Relaxed structures from a DFT study of these cases:
- MoO2Cl2 adsorbed on a full inhibitor layer of benzotriazole (bound by benzotriazole → C6H4N3* + ½ H2; 5.0 per nm²) on bare TiN(100)
- the reaction MoO2Cl2 → MoO2Cl* + Cl* at a full inhibitor layer of benzotriazole (bound by benzotriazole → C6H4N3* + ½ H2; 5.0 per nm²) on bare TiN(100)
- MoO2Cl2 adsorbed on a full inhibitor layer of benzotriazole (bound by benzotriazole → C6H4N3* + ½ H2; 5.0 per nm²), less one molecule per cell, on bare TiN(100)
- the reaction MoO2Cl2 → MoO2Cl2* (between the inhibitors) at a full inhibitor layer of benzotriazole (bound by benzotriazole → C6H4N3* + ½ H2; 5.0 per nm²), less one molecule per cell, on bare TiN(100)
- the reaction [C6H4N3]* + MoO2Cl2 → Cl* + [C6H4N3]MoO2Cl* at a full inhibitor layer of benzotriazole (bound by benzotriazole → C6H4N3* + ½ H2; 5.0 per nm²), less one molecule per cell, on bare TiN(100)

They can include metastable forms and reference structures, such as a clean host or a free molecule. Learned potentials proposed many of the starting structures, and made any amorphous part.

A slab (C48Cl2H32MoN104O2Ti80), relaxed in r2SCAN+rVV10 with the first 80 atoms held:
269
Lattice="13.3585 0 0 0 13.3585 0 0 0 30" pbc="T T F"
N 0 0 6
N 6.679 0 6
Ti 4.676 0.668 6
Ti 11.355 0.668 6
N 2.672 1.336 6
N 9.351 1.336 6
Ti 0.668 2.004 6
Ti 7.347 2.004 6
N 5.343 2.672 6
N 12.023 2.672 6
Ti 3.34 3.34 6
Ti 10.019 3.34 6
N 1.336 4.008 6
N 8.015 4.008 6
Ti 6.011 4.676 6
Ti 12.691 4.676 6
N 4.008 5.343 6
N 10.687 5.343 6
Ti 2.004 6.011 6
Ti 8.683 6.011 6
N 0 6.679 6
N 6.679 6.679 6
Ti 4.676 7.347 6
Ti 11.355 7.347 6
N 2.672 8.015 6
N 9.351 8.015 6
Ti 0.668 8.683 6
Ti 7.347 8.683 6
N 5.343 9.351 6
N 12.023 9.351 6
Ti 3.34 10.019 6
Ti 10.019 10.019 6
N 1.336 10.687 6
N 8.015 10.687 6
Ti 6.011 11.355 6
Ti 12.691 11.355 6
N 4.008 12.023 6
N 10.687 12.023 6
Ti 2.004 12.691 6
Ti 8.683 12.691 6
Ti 0 0 8.112
Ti 6.679 0 8.112
N 4.676 0.668 8.112
N 11.355 0.668 8.112
Ti 2.672 1.336 8.112
Ti 9.351 1.336 8.112
N 0.668 2.004 8.112
N 7.347 2.004 8.112
Ti 5.343 2.672 8.112
Ti 12.023 2.672 8.112
N 3.34 3.34 8.112
N 10.019 3.34 8.112
Ti 1.336 4.008 8.112
Ti 8.015 4.008 8.112
N 6.011 4.676 8.112
N 12.691 4.676 8.112
Ti 4.008 5.343 8.112
Ti 10.687 5.343 8.112
N 2.004 6.011 8.112
N 8.683 6.011 8.112
Ti 0 6.679 8.112
Ti 6.679 6.679 8.112
N 4.676 7.347 8.112
N 11.355 7.347 8.112
Ti 2.672 8.015 8.112
Ti 9.351 8.015 8.112
N 0.668 8.683 8.112
N 7.347 8.683 8.112
Ti 5.343 9.351 8.112
Ti 12.023 9.351 8.112
N 3.34 10.019 8.112
N 10.019 10.019 8.112
Ti 1.336 10.687 8.112
Ti 8.015 10.687 8.112
N 6.011 11.355 8.112
N 12.691 11.355 8.112
Ti 4.008 12.023 8.112
Ti 10.687 12.023 8.112
N 2.004 12.691 8.112
N 8.683 12.691 8.112
N 6.683 0.01 10.241
Ti 4.672 0.67 10.237
Ti 11.335 0.677 10.239
Ti 7.355 2.023 10.225
Ti 3.34 3.332 10.245
Ti 10.015 3.351 10.25
Ti 6.01 4.69 10.245
Ti 12.697 4.664 10.229
Ti 1.999 5.978 10.231
N 0.004 6.672 10.243
Ti 4.694 7.35 10.223
Ti 11.348 7.331 10.225
N 2.666 8.006 10.235
Ti 0.641 8.683 10.214
Ti 7.34 8.673 10.234
N 12.019 9.346 10.246
Ti 3.339 10.039 10.207
Ti 10.025 10.012 10.216
N 8.014 10.682 10.222
Ti 6.016 11.357 10.204
Ti 12.686 11.353 10.233
Ti 8.693 12.702 10.21
N 2.679 1.329 10.284
N 9.355 1.35 10.263
Ti 0.681 1.983 10.25
N 5.343 2.676 10.254
N 12.023 2.668 10.264
N 1.342 3.991 10.269
N 8.017 4.023 10.268
N 4.004 5.342 10.258
N 10.68 5.34 10.268
Ti 8.671 6.016 10.262
N 6.681 6.688 10.275
N 9.344 8.011 10.259
N 5.341 9.357 10.259
N 1.327 10.681 10.254
N 4.012 12.03 10.253
N 10.686 12.022 10.276
Ti 2.006 12.684 10.257
N 13.352 13.348 10.259
N 7.355 2.022 12.2
N 6.001 4.71 12.22
N 12.713 4.661 12.207
N 11.36 7.338 12.201
Ti 2.657 7.991 12.213
N 3.302 9.996 12.217
N 10.016 10.025 12.207
N 8.702 12.69 12.208
Ti 6.732 0.005 12.349
N 11.303 0.691 12.313
N 0.684 1.943 12.252
N 4.638 7.411 12.258
Ti 7.983 10.661 12.318
N 12.664 11.317 12.307
N 6.054 11.369 12.261
N 2.024 12.654 12.337
N 4.714 0.667 12.38
Ti 9.356 1.378 12.431
Ti 5.348 2.65 12.371
Ti 12.03 2.708 12.375
N 3.353 3.332 12.417
N 10.022 3.354 12.437
Ti 1.367 3.989 12.421
Ti 7.995 4.044 12.417
Ti 4.017 5.349 12.377
Ti 10.694 5.355 12.396
N 2.007 6.003 12.394
N 8.678 6.027 12.443
Ti 0.01 6.67 12.366
Ti 6.66 6.735 12.436
Ti 9.362 8.019 12.38
N 0.662 8.662 12.371
N 7.33 8.692 12.399
Ti 5.297 9.377 12.384
Ti 12.025 9.353 12.378
Ti 1.355 10.608 12.417
Ti 10.597 11.99 12.41
Ti 4.099 12.054 12.365
Ti 13.315 13.32 12.381
Ti 2.69 1.344 12.483
N 7.471 0.334 14.318
O 1.56 10.863 14.297
N 8.521 10.924 14.287
O 2.518 0.883 14.377
N 8.609 1.079 14.431
N 6.062 3.013 14.359
N 12.836 3.04 14.35
N 0.757 3.496 14.445
N 7.203 3.75 14.396
N 11.552 5.695 14.386
N 4.68 5.838 14.354
N 12.757 6.33 14.357
N 10.17 8.393 14.358
N 11.377 9.019 14.376
N 4.713 10.145 14.386
N 4.48 11.491 14.42
N 5.841 6.536 14.482
N 9.694 11.522 14.6
Mo 1.633 12.669 14.615
Cl 12.755 13.185 14.704
N 7.798 10.542 15.3
N 6.946 0.003 15.45
N 12.384 2.536 15.452
N 5.531 2.815 15.534
N 4.014 5.717 15.465
N 9.757 8.043 15.538
N 11.25 5.241 15.565
C 13.237 6.281 15.623
N 4.647 9.583 15.552
C 1.142 3.208 15.723
C 7.383 4.078 15.698
H 1.766 7.366 15.654
C 11.742 9.08 15.683
C 4.365 11.807 15.748
C 8.775 1.26 15.772
H 9.099 5.399 15.78
C 5.896 6.892 15.797
H 0.318 10.056 15.776
H 4.365 0.625 15.929
H 3.234 3.731 15.934
C 9.716 11.509 15.967
H 10.424 2.63 16.052
H 7.692 8.066 16.09
C 1.032 6.799 16.213
C 8.324 4.888 16.328
C 12.866 9.6 16.325
C 7.73 0.554 16.41
C 0.027 2.615 16.359
C 2.354 3.328 16.407
C 6.336 3.459 16.42
C 12.271 5.588 16.388
C 4.75 6.342 16.415
C 10.704 8.461 16.416
C 4.43 10.58 16.45
C 8.508 10.891 16.392
C 4.342 13.03 16.437
C 9.67 2.022 16.523
C 6.811 7.64 16.544
H 11.569 12.422 16.679
C 10.632 11.955 16.934
Cl 1.31 12.475 16.911
C 1.171 6.592 17.567
C 0.062 2.173 17.685
C 2.377 2.89 17.715
C 8.221 5.003 17.694
C 12.907 9.483 17.697
C 8.172 10.739 17.742
C 7.609 0.51 17.803
C 6.257 3.576 17.812
C 12.447 5.354 17.755
C 4.528 6.447 17.794
C 10.757 8.353 17.809
C 4.36 10.527 17.847
C 4.31 12.959 17.811
C 9.536 1.975 17.893
C 6.564 7.759 17.892
H 7.206 10.338 18.015
H 12.554 1.701 18.132
H 2.019 7.033 18.072
H 8.933 5.63 18.221
H 0.409 9.875 18.226
H 3.305 2.966 18.27
H 11.708 4.803 18.324
C 0.232 5.862 18.326
H 3.701 5.928 18.257
C 10.305 11.761 18.257
H 6.817 13.299 18.267
H 4.282 0.525 18.375
C 1.251 2.328 18.356
H 5.479 3.072 18.37
C 7.212 4.348 18.431
H 9.951 7.885 18.359
C 11.872 8.868 18.431
H 4.387 9.576 18.362
C 8.536 1.216 18.531
H 10.205 2.574 18.502
C 5.448 7.164 18.519
H 7.275 8.297 18.507
C 4.301 11.733 18.511
C 9.09 11.167 18.666
H 11.009 12.088 19.014
H 1.343 1.985 19.379
H 0.414 5.717 19.384
H 7.183 4.471 19.507
H 11.96 8.803 19.509
H 8.483 1.214 19.614
H 5.337 7.253 19.594
H 4.256 11.747 19.594
H 8.878 11.079 19.725

A slab (C48Cl2H32MoN104O2Ti80), relaxed in r2SCAN+rVV10 with the first 80 atoms held:
269
Lattice="13.3585 0 0 0 13.3585 0 0 0 30" pbc="T T F"
N 0 0 6
N 6.679 0 6
Ti 4.676 0.668 6
Ti 11.355 0.668 6
N 2.672 1.336 6
N 9.351 1.336 6
Ti 0.668 2.004 6
Ti 7.347 2.004 6
N 5.343 2.672 6
N 12.023 2.672 6
Ti 3.34 3.34 6
Ti 10.019 3.34 6
N 1.336 4.008 6
N 8.015 4.008 6
Ti 6.011 4.676 6
Ti 12.691 4.676 6
N 4.008 5.343 6
N 10.687 5.343 6
Ti 2.004 6.011 6
Ti 8.683 6.011 6
N 0 6.679 6
N 6.679 6.679 6
Ti 4.676 7.347 6
Ti 11.355 7.347 6
N 2.672 8.015 6
N 9.351 8.015 6
Ti 0.668 8.683 6
Ti 7.347 8.683 6
N 5.343 9.351 6
N 12.023 9.351 6
Ti 3.34 10.019 6
Ti 10.019 10.019 6
N 1.336 10.687 6
N 8.015 10.687 6
Ti 6.011 11.355 6
Ti 12.691 11.355 6
N 4.008 12.023 6
N 10.687 12.023 6
Ti 2.004 12.691 6
Ti 8.683 12.691 6
Ti 0 0 8.112
Ti 6.679 0 8.112
N 4.676 0.668 8.112
N 11.355 0.668 8.112
Ti 2.672 1.336 8.112
Ti 9.351 1.336 8.112
N 0.668 2.004 8.112
N 7.347 2.004 8.112
Ti 5.343 2.672 8.112
Ti 12.023 2.672 8.112
N 3.34 3.34 8.112
N 10.019 3.34 8.112
Ti 1.336 4.008 8.112
Ti 8.015 4.008 8.112
N 6.011 4.676 8.112
N 12.691 4.676 8.112
Ti 4.008 5.343 8.112
Ti 10.687 5.343 8.112
N 2.004 6.011 8.112
N 8.683 6.011 8.112
Ti 0 6.679 8.112
Ti 6.679 6.679 8.112
N 4.676 7.347 8.112
N 11.355 7.347 8.112
Ti 2.672 8.015 8.112
Ti 9.351 8.015 8.112
N 0.668 8.683 8.112
N 7.347 8.683 8.112
Ti 5.343 9.351 8.112
Ti 12.023 9.351 8.112
N 3.34 10.019 8.112
N 10.019 10.019 8.112
Ti 1.336 10.687 8.112
Ti 8.015 10.687 8.112
N 6.011 11.355 8.112
N 12.691 11.355 8.112
Ti 4.008 12.023 8.112
Ti 10.687 12.023 8.112
N 2.004 12.691 8.112
N 8.683 12.691 8.112
N 6.682 0.01 10.244
Ti 4.67 0.67 10.238
Ti 11.34 0.671 10.242
Ti 0.686 1.988 10.244
Ti 7.356 2.022 10.226
Ti 3.341 3.337 10.241
Ti 10.015 3.347 10.249
Ti 6.011 4.691 10.243
Ti 12.698 4.664 10.23
Ti 1.997 5.98 10.235
N 0.002 6.67 10.249
Ti 11.349 7.331 10.225
Ti 4.693 7.351 10.225
N 2.665 8.007 10.236
Ti 0.641 8.678 10.214
Ti 7.34 8.676 10.238
N 12.017 9.344 10.244
Ti 3.338 10.041 10.208
Ti 10.024 10.013 10.217
N 1.327 10.68 10.25
N 8.014 10.683 10.227
Ti 12.685 11.348 10.23
Ti 6.018 11.358 10.207
Ti 2.007 12.684 10.249
Ti 8.694 12.701 10.212
N 2.68 1.33 10.279
N 9.356 1.348 10.264
N 5.343 2.676 10.254
N 12.024 2.665 10.261
N 1.342 3.993 10.269
N 8.016 4.021 10.27
N 4.004 5.344 10.257
N 10.68 5.338 10.262
Ti 8.669 6.015 10.26
N 6.68 6.689 10.275
N 9.343 8.01 10.26
N 5.34 9.359 10.261
N 4.012 12.031 10.253
N 10.688 12.022 10.273
N 13.352 13.349 10.251
N 0.687 1.945 12.247
N 7.353 2.022 12.203
N 6.001 4.71 12.222
N 12.712 4.656 12.207
N 11.358 7.335 12.2
Ti 2.656 7.988 12.216
N 3.305 9.999 12.224
N 10.016 10.022 12.206
N 8.7 12.692 12.207
N 11.324 0.675 12.341
N 4.636 7.416 12.255
Ti 7.993 10.657 12.324
N 12.666 11.318 12.309
N 6.051 11.371 12.258
N 2.026 12.656 12.322
Ti 13.333 13.32 12.341
N 4.709 0.67 12.38
Ti 9.356 1.378 12.426
Ti 5.353 2.651 12.369
Ti 12.036 2.69 12.372
N 3.352 3.338 12.413
N 10.021 3.349 12.429
Ti 1.357 3.997 12.423
Ti 7.99 4.044 12.422
Ti 4.016 5.345 12.373
Ti 10.688 5.345 12.381
N 2.004 6.004 12.399
N 8.676 6.025 12.44
Ti 0.002 6.67 12.381
Ti 6.66 6.736 12.431
Ti 9.365 8.015 12.382
N 0.657 8.659 12.374
N 7.33 8.695 12.406
Ti 5.292 9.393 12.382
Ti 12.019 9.354 12.374
Ti 1.347 10.593 12.4
Ti 10.61 12.002 12.413
Ti 4.045 12.071 12.381
Ti 6.73 13.356 12.351
Ti 2.689 1.367 12.479
N 7.481 0.333 14.327
N 12.831 3.006 14.342
O 1.567 10.843 14.286
N 8.559 10.938 14.289
O 2.51 0.895 14.354
N 8.608 1.094 14.424
N 6.05 3.019 14.358
N 7.189 3.758 14.418
N 11.51 5.663 14.35
N 4.669 5.85 14.351
N 12.712 6.301 14.389
N 10.179 8.384 14.363
N 11.379 9.023 14.374
N 4.716 10.19 14.421
N 4.469 11.536 14.41
N 0.738 3.495 14.455
N 5.838 6.534 14.474
N 9.733 11.555 14.568
Cl 13 13.161 14.692
Mo 1.899 12.576 14.75
N 7.866 10.562 15.324
N 12.385 2.461 15.427
N 6.97 0.008 15.47
N 5.485 2.834 15.519
N 11.154 5.17 15.496
N 3.979 5.787 15.454
N 9.782 8.024 15.547
N 4.681 9.679 15.614
C 1.117 3.201 15.735
C 7.331 4.099 15.723
C 13.132 6.212 15.676
C 11.758 9.082 15.676
H 0.318 10.085 15.75
C 4.356 11.905 15.729
H 4.4 0.735 15.832
C 8.78 1.3 15.761
C 5.88 6.937 15.775
H 1.664 7.281 15.838
H 9.037 5.429 15.85
C 9.784 11.565 15.934
H 10.397 2.715 16.004
H 3.168 3.844 16
H 7.709 8.062 16.06
C 0.015 2.556 16.346
C 0.897 6.705 16.343
C 12.882 9.614 16.308
C 7.752 0.586 16.417
C 2.306 3.376 16.446
C 6.264 3.486 16.421
C 8.249 4.918 16.38
C 12.132 5.494 16.375
C 4.711 6.435 16.392
C 10.734 8.45 16.417
C 8.596 10.937 16.396
C 4.372 13.159 16.373
C 9.665 2.093 16.491
C 6.807 7.679 16.511
C 4.464 10.702 16.476
H 11.631 12.531 16.579
C 10.712 12.048 16.87
Cl 1.417 12.37 17.009
C 0.049 2.089 17.663
C 2.324 2.922 17.749
C 8.102 5.043 17.741
C 12.238 5.216 17.741
C 0.969 6.45 17.695
C 12.937 9.495 17.679
C 4.377 13.138 17.748
C 7.644 0.562 17.811
C 6.139 3.615 17.808
C 4.466 6.601 17.76
C 10.803 8.339 17.809
C 8.295 10.804 17.755
C 9.543 2.065 17.862
C 6.545 7.846 17.852
C 4.454 10.709 17.876
H 12.552 1.579 18.089
H 7.343 10.392 18.059
H 3.612 6.129 18.224
H 0.439 9.897 18.201
C 10.421 11.872 18.203
H 4.375 0.726 18.276
H 3.228 3.053 18.331
H 5.343 3.116 18.345
H 11.469 4.651 18.252
H 8.793 5.679 18.284
H 1.792 6.867 18.259
H 6.87 13.342 18.293
C 1.218 2.289 18.358
C 13.35 5.703 18.385
H 10.009 7.859 18.367
C 11.916 8.867 18.422
H 4.519 9.781 18.428
C 8.562 1.298 18.52
H 10.207 2.681 18.458
C 7.072 4.393 18.452
C 5.398 7.311 18.477
H 7.267 8.373 18.462
C 4.401 11.939 18.492
C 9.227 11.264 18.65
H 11.135 12.226 18.938
H 1.309 1.937 19.378
H 0.122 5.524 19.445
H 7.009 4.525 19.526
H 5.271 7.44 19.546
H 12.015 8.802 19.499
H 8.518 1.313 19.603
H 4.399 11.995 19.575
H 9.042 11.189 19.715

A slab (C48Cl2H32MoN104O2Ti80), relaxed in r2SCAN+rVV10 with the first 80 atoms held:
269
Lattice="13.3585 0 0 0 13.3585 0 0 0 30" pbc="T T F"
N 0 0 6
N 6.679 0 6
Ti 4.676 0.668 6
Ti 11.355 0.668 6
N 2.672 1.336 6
N 9.351 1.336 6
Ti 0.668 2.004 6
Ti 7.347 2.004 6
N 5.343 2.672 6
N 12.023 2.672 6
Ti 3.34 3.34 6
Ti 10.019 3.34 6
N 1.336 4.008 6
N 8.015 4.008 6
Ti 6.011 4.676 6
Ti 12.691 4.676 6
N 4.008 5.343 6
N 10.687 5.343 6
Ti 2.004 6.011 6
Ti 8.683 6.011 6
N 0 6.679 6
N 6.679 6.679 6
Ti 4.676 7.347 6
Ti 11.355 7.347 6
N 2.672 8.015 6
N 9.351 8.015 6
Ti 0.668 8.683 6
Ti 7.347 8.683 6
N 5.343 9.351 6
N 12.023 9.351 6
Ti 3.34 10.019 6
Ti 10.019 10.019 6
N 1.336 10.687 6
N 8.015 10.687 6
Ti 6.011 11.355 6
Ti 12.691 11.355 6
N 4.008 12.023 6
N 10.687 12.023 6
Ti 2.004 12.691 6
Ti 8.683 12.691 6
Ti 0 0 8.112
Ti 6.679 0 8.112
N 4.676 0.668 8.112
N 11.355 0.668 8.112
Ti 2.672 1.336 8.112
Ti 9.351 1.336 8.112
N 0.668 2.004 8.112
N 7.347 2.004 8.112
Ti 5.343 2.672 8.112
Ti 12.023 2.672 8.112
N 3.34 3.34 8.112
N 10.019 3.34 8.112
Ti 1.336 4.008 8.112
Ti 8.015 4.008 8.112
N 6.011 4.676 8.112
N 12.691 4.676 8.112
Ti 4.008 5.343 8.112
Ti 10.687 5.343 8.112
N 2.004 6.011 8.112
N 8.683 6.011 8.112
Ti 0 6.679 8.112
Ti 6.679 6.679 8.112
N 4.676 7.347 8.112
N 11.355 7.347 8.112
Ti 2.672 8.015 8.112
Ti 9.351 8.015 8.112
N 0.668 8.683 8.112
N 7.347 8.683 8.112
Ti 5.343 9.351 8.112
Ti 12.023 9.351 8.112
N 3.34 10.019 8.112
N 10.019 10.019 8.112
Ti 1.336 10.687 8.112
Ti 8.015 10.687 8.112
N 6.011 11.355 8.112
N 12.691 11.355 8.112
Ti 4.008 12.023 8.112
Ti 10.687 12.023 8.112
N 2.004 12.691 8.112
N 8.683 12.691 8.112
N 6.675 0.006 10.223
Ti 4.664 0.668 10.234
N 9.353 1.345 10.248
Ti 7.38 2.011 10.242
Ti 12.683 4.645 10.249
Ti 6.008 4.682 10.238
Ti 2.004 5.978 10.248
Ti 4.697 7.349 10.215
Ti 11.361 7.338 10.215
N 2.669 8.009 10.233
Ti 0.645 8.663 10.206
Ti 7.342 8.689 10.243
N 12.021 9.349 10.209
N 5.35 9.357 10.243
Ti 3.364 10.034 10.203
Ti 10.018 10.017 10.211
N 1.334 10.687 10.229
Ti 6.014 11.36 10.222
Ti 12.664 11.363 10.206
Ti 2.026 12.714 10.22
Ti 8.697 12.718 10.231
N 13.35 13.355 10.245
Ti 11.326 0.691 10.255
N 2.667 1.339 10.285
Ti 0.659 1.995 10.275
N 5.352 2.671 10.26
N 12.018 2.662 10.301
Ti 3.34 3.326 10.257
Ti 10.02 3.326 10.263
N 1.339 3.991 10.254
N 8.019 4.017 10.274
N 4.009 5.343 10.273
N 10.682 5.339 10.267
Ti 8.681 6.008 10.254
N 0.004 6.659 10.251
N 6.69 6.687 10.251
N 9.35 8.013 10.274
N 8.015 10.694 10.254
N 4.011 12.027 10.263
N 10.68 12.025 10.252
N 7.392 1.989 12.247
N 12.693 4.63 12.237
N 6.01 4.698 12.228
N 4.653 7.407 12.245
N 11.359 7.358 12.216
Ti 2.65 8.007 12.215
N 3.289 9.997 12.234
N 10.025 10.008 12.206
Ti 1.337 10.664 12.207
N 8.688 12.738 12.244
N 11.328 0.612 12.263
N 9.988 3.391 12.307
Ti 1.389 4.02 12.348
Ti 9.395 8.042 12.347
Ti 12.054 9.357 12.316
N 12.68 11.335 12.323
N 6.037 11.361 12.284
N 2.01 12.645 12.32
Ti 13.325 13.282 12.332
Ti 6.668 13.35 12.316
N 4.676 0.658 12.379
N 0.631 1.98 12.372
Ti 5.336 2.679 12.365
N 3.369 3.345 12.388
Ti 7.998 4.031 12.426
Ti 4.046 5.403 12.401
Ti 10.683 5.376 12.383
N 2.022 6.02 12.412
N 8.693 6.026 12.435
Ti 0.014 6.679 12.365
Ti 6.716 6.718 12.374
N 0.675 8.675 12.355
N 7.355 8.704 12.406
Ti 5.321 9.365 12.359
Ti 7.998 10.669 12.366
Ti 4.008 11.996 12.414
Ti 10.653 12.004 12.394
Ti 2.727 1.289 12.555
Ti 11.993 2.712 12.679
Ti 9.26 1.294 12.81
O 13.303 0.041 14.28
N 6.048 2.993 14.342
N 11.746 9.219 14.32
N 8.722 10.997 14.336
N 7.018 0.145 14.358
O 2.473 1.267 14.396
N 11.492 5.757 14.377
N 12.736 6.308 14.368
N 6.085 6.516 14.359
N 4.797 9.985 14.363
N 4.261 11.231 14.439
N 9.932 11.622 14.415
N 1.016 3.686 14.454
N 7.207 3.691 14.464
N 4.826 6.013 14.459
Cl 10.638 1.972 14.598
N 13 3.296 14.591
N 8.162 0.784 14.69
N 10.6 8.605 14.716
H 0.901 10.606 14.813
Mo 0.674 1.54 14.884
H 8.438 7.767 15.444
C 12.452 9.536 15.431
N 6.321 13.085 15.363
N 5.497 2.673 15.478
H 3.641 3.982 15.506
N 4.859 9.367 15.502
N 8.213 10.682 15.49
N 11.05 5.526 15.573
C 6.448 6.905 15.601
C 0.313 10.187 15.628
C 1.518 3.783 15.75
N 4.365 6.089 15.678
C 13.103 6.415 15.667
H 1.783 7.193 15.709
C 10.195 11.716 15.743
C 7.377 3.856 15.804
C 4.01 11.431 15.76
N 12.761 2.996 15.924
H 12.096 12.733 15.948
H 3.397 0.134 15.986
N 10.54 8.51 16.01
C 8.18 0.782 16.067
H 9.175 5.032 16.089
C 7.601 7.518 16.08
C 2.822 3.914 16.193
C 0.922 6.862 16.278
C 6.298 3.199 16.438
C 12.017 5.93 16.432
C 5.36 6.602 16.445
C 4.375 10.238 16.427
C 9.107 11.109 16.416
C 7.008 0.093 16.468
C 11.68 9.077 16.516
C 11.26 12.277 16.451
C 3.589 12.551 16.479
C 0.482 3.478 16.648
C 8.341 4.529 16.555
H 9.931 1.847 16.84
C 0.736 10.343 16.931
Cl 0.831 0.544 16.987
C 9.034 1.294 17.061
H 1.663 10.859 17.127
C 7.642 7.786 17.429
C 3.013 3.915 17.564
C 0.945 6.841 17.655
C 6.187 3.15 17.833
C 12.05 5.932 17.83
C 5.422 6.858 17.817
H 8.537 8.245 17.83
C 12.117 9.244 17.829
C 4.255 10.107 17.816
C 9.068 11.03 17.813
C 11.201 12.199 17.822
C 3.479 12.409 17.847
C 6.687 13.215 17.809
H 4.008 4.091 17.944
C 8.182 4.524 17.922
C 0.677 3.434 18.015
C 13.332 9.874 18.015
H 5.81 12.643 18.067
H 1.836 7.187 18.167
H 5.41 2.564 18.304
C 6.575 7.451 18.289
H 4.538 9.188 18.309
H 8.22 10.583 18.314
C 8.687 1.08 18.376
H 11.207 5.572 18.407
C 13.201 6.398 18.421
H 12.015 12.622 18.399
H 3.155 13.261 18.432
C 1.963 3.697 18.46
H 8.892 5.071 18.533
H 4.596 6.602 18.471
C 3.792 11.204 18.511
C 10.126 11.58 18.497
C 7.129 3.837 18.56
H 13.226 3.17 18.68
H 11.519 8.896 18.661
C 7.538 0.362 18.757
H 0.352 10.027 19.019
H 9.338 1.478 19.146
H 6.671 7.663 19.349
H 2.169 3.699 19.524
H 13.279 6.419 19.502
H 7.08 3.834 19.643
H 3.687 11.153 19.589
H 10.133 11.556 19.581
H 7.335 0.204 19.81
